Relaxed point defects in Na2Si2O5 (P21/c)

Each is one defect in a periodic cell, named by the atoms that it adds and removes. Nearby atoms may have rearranged, and its site needn't be the most stable one. Unless it was free, the lattice is the bulk crystal's, which may come from another functional.

One Si vacancy (Na16O40Si15), relaxed in r2SCAN:
71
Lattice="8.109 -4.8357 0.0202 8.109 4.8357 0.0202 -19.2122 0 11.8441" pbc="T T T"
Na 10.861 -1.177 0.308
Na 2.866 -1.007 0.335
Na 8.888 -3.623 0.743
Na 8.945 1.203 0.75
O 11.238 1.153 0.8
O 3.079 1.307 0.812
O 0.581 -1.104 1.19
O 8.687 -1.126 1.219
O 5.333 -3.59 2.193
Si 3.711 -3.316 2.203
O 5.344 1.288 2.164
Si 3.723 1.571 2.228
O 3.491 -1.717 2.527
O 3.536 3.156 2.611
Si 0.111 -1.416 2.676
Si 8.209 -1.42 2.705
O -0.323 1.828 2.804
O 7.808 1.828 2.806
O -1.215 -0.597 3.188
O 6.888 -0.58 3.202
Si -1.633 0.989 3.331
Si 6.48 1.012 3.326
O 3.04 -4.107 3.465
O 3.088 0.704 3.456
O 1.249 -1.151 3.827
Si 2.871 -0.889 3.803
O 1.235 3.67 3.843
Si 2.848 3.978 3.854
O -2.105 1.288 4.812
O 5.995 1.325 4.801
O 3.506 -1.226 5.204
Na -2.326 -1.199 5.326
O -4.636 -1.15 5.252
Na -2.326 3.614 5.255
Na -4.397 1.317 5.697
Na 3.707 1.334 5.725
Na -6.737 -1.332 6.443
Na 1.411 -1.236 6.361
Na -0.715 -3.565 6.617
Na -0.626 1.264 6.655
O -6.563 1.156 6.782
O 1.635 1.252 6.836
O -9.065 -1.253 7.061
O -0.854 -1.251 7.13
O -4.185 -3.606 8.091
Si -5.976 0.971 8.23
O -4.337 1.117 8.158
Si -5.849 -3.868 8.269
O -5.919 4.118 8.448
Si -9.54 -0.96 8.534
Si -1.322 -0.916 8.607
O -9.861 0.627 8.729
O -1.84 0.645 8.677
O -6.292 -0.598 8.835
O -10.82 -1.813 9.111
O -2.608 -1.776 9.148
Si -11.186 1.481 9.232
Si -3.148 1.431 9.251
O -6.542 1.873 9.436
O -6.406 -3.261 9.592
O -8.396 -1.369 9.729
Si -6.665 3.486 9.74
O -8.288 3.777 9.752
O -7.328 -0.446 9.881
O -3.603 1.115 10.745
O -11.6 1.201 10.743
Na -11.755 3.632 11.117
O -14.173 -1.157 11.176
Na -11.882 -1.081 11.178
Na -13.982 1.059 11.56
Na -5.848 1.387 11.599
